Relaxed point defects in NbC (Fm-3m)

Each is one defect in a periodic cell, named by the atoms that it adds and removes. Nearby atoms may have rearranged, and its site needn't be the most stable one. Unless it was free, the lattice is the bulk crystal's, which may come from another functional.

U in place of one Nb atom (C27Nb26U), relaxed in r2SCAN:
54
Lattice="6.7226 0 -6.7226 -6.7226 -6.7226 0 0 6.7226 -6.7226" pbc="T T T"
Nb -2.283 0.002 -11.155
C 0.005 0.003 -11.169
Nb 0.003 2.291 -11.155
C 2.252 2.25 -11.196
Nb 4.479 2.251 -11.195
Nb 2.254 4.477 -11.195
C 4.479 4.477 -11.196
C 0.005 -2.227 -8.95
Nb -4.429 0.002 -9.009
C -2.225 0.003 -8.95
Nb 0.004 0.002 -8.965
C 2.234 0.003 -8.95
C 0.005 2.232 -8.95
Nb 2.254 2.252 -8.969
C 4.479 2.25 -8.969
Nb 0.003 4.437 -9.009
C 2.252 4.477 -8.969
Nb 4.479 4.477 -8.969
Nb -2.283 -4.432 -6.722
C 0.005 -4.446 -6.721
Nb -4.429 -2.286 -6.722
C -2.225 -2.227 -6.721
Nb 0.004 -2.241 -6.721
C 2.234 -2.227 -6.721
U -6.718 0.003 -6.721
C -4.444 0.003 -6.721
Nb -2.239 0.002 -6.721
C 0.005 0.003 -6.721
Nb 2.249 0.002 -6.721
C 4.452 0.003 -6.721
C -2.225 2.232 -6.721
Nb 0.004 2.247 -6.721
C 2.234 2.232 -6.721
Nb -4.429 2.291 -6.721
Nb -2.283 4.437 -6.722
C 0.005 4.45 -6.721
Nb -4.468 -4.471 -4.472
C -2.243 -4.472 -4.473
C -4.471 -2.246 -4.473
Nb -2.244 -2.246 -4.472
C 0.005 -2.227 -4.492
C -2.225 0.003 -4.492
Nb 0.004 0.002 -4.477
C 2.234 0.003 -4.492
C 0.005 2.232 -4.492
Nb -6.719 -2.285 -4.433
Nb -4.429 0.002 -4.432
Nb -6.719 -4.432 -2.286
Nb -2.283 0.002 -2.286
C 0.005 0.003 -2.273
C -4.471 -4.472 -2.246
Nb -2.244 -4.471 -2.247
Nb -4.469 -2.246 -2.247
C -2.243 -2.245 -2.246
